Relaxed point defects in NbZnPt2 (I4/mmm)

Each is one defect in a periodic cell, named by the atoms that it adds and removes. Nearby atoms may have rearranged, and its site needn't be the most stable one. Unless it was free, the lattice is the bulk crystal's, which may come from another functional.

One Nb vacancy (Nb11Pt24Zn12, net moment 6.7 μB), relaxed in r2SCAN:
47
Lattice="-5.9597 -5.9597 -3.8922 5.9597 -5.9597 -3.8922 3.9731 -3.9731 7.7844" pbc="T T T"
Pt 0 -9.903 -5.777
Zn 0.002 -11.894 -3.916
Nb 2.029 -9.897 -3.883
Zn 0 -7.932 -3.885
Zn 4.182 -7.742 -3.894
Nb 2.026 -5.961 -3.89
Pt 0.001 -9.934 -1.957
Pt 3.975 -9.926 -1.95
Pt -1.998 -7.946 -1.961
Pt 1.999 -7.947 -1.95
Pt 0 -5.951 -1.954
Pt -1.999 -3.959 -1.954
Pt 1.999 -3.961 -1.951
Pt 1.988 -11.928 -1.939
Pt 5.957 -7.971 -1.9
Pt -3.948 -5.953 -1.895
Pt 3.95 -5.956 -1.895
Zn 2.197 -14.112 0.002
Nb 0.042 -11.954 -0.009
Nb 3.974 -11.951 0.01
Zn 2 -9.94 -0.005
Zn 5.947 -9.944 0.003
Nb -0.005 -7.955 -0.017
Nb 3.978 -7.937 0.017
Zn 1.973 -5.953 0.005
Zn -1.974 -5.948 -0.003
Nb 0 -3.941 -0.01
Nb 3.932 -3.939 0.009
Zn 1.776 -1.781 -0.002
Pt 0.023 -9.936 1.895
Pt 7.921 -9.939 1.895
Pt -1.984 -7.922 1.9
Pt 1.985 -3.965 1.939
Pt 1.974 -11.932 1.951
Pt 5.972 -11.933 1.954
Pt 3.973 -9.941 1.954
Pt 1.974 -7.945 1.95
Pt 5.971 -7.946 1.961
Pt -0.002 -5.967 1.95
Pt 3.972 -5.959 1.957
Nb 1.947 -9.932 3.89
Zn -0.209 -8.15 3.894
Zn 3.973 -7.961 3.885
Nb 1.944 -5.996 3.883
Zn 3.972 -3.998 3.916
Nb 1.987 -1.987 3.892
Pt 3.973 -5.989 5.777
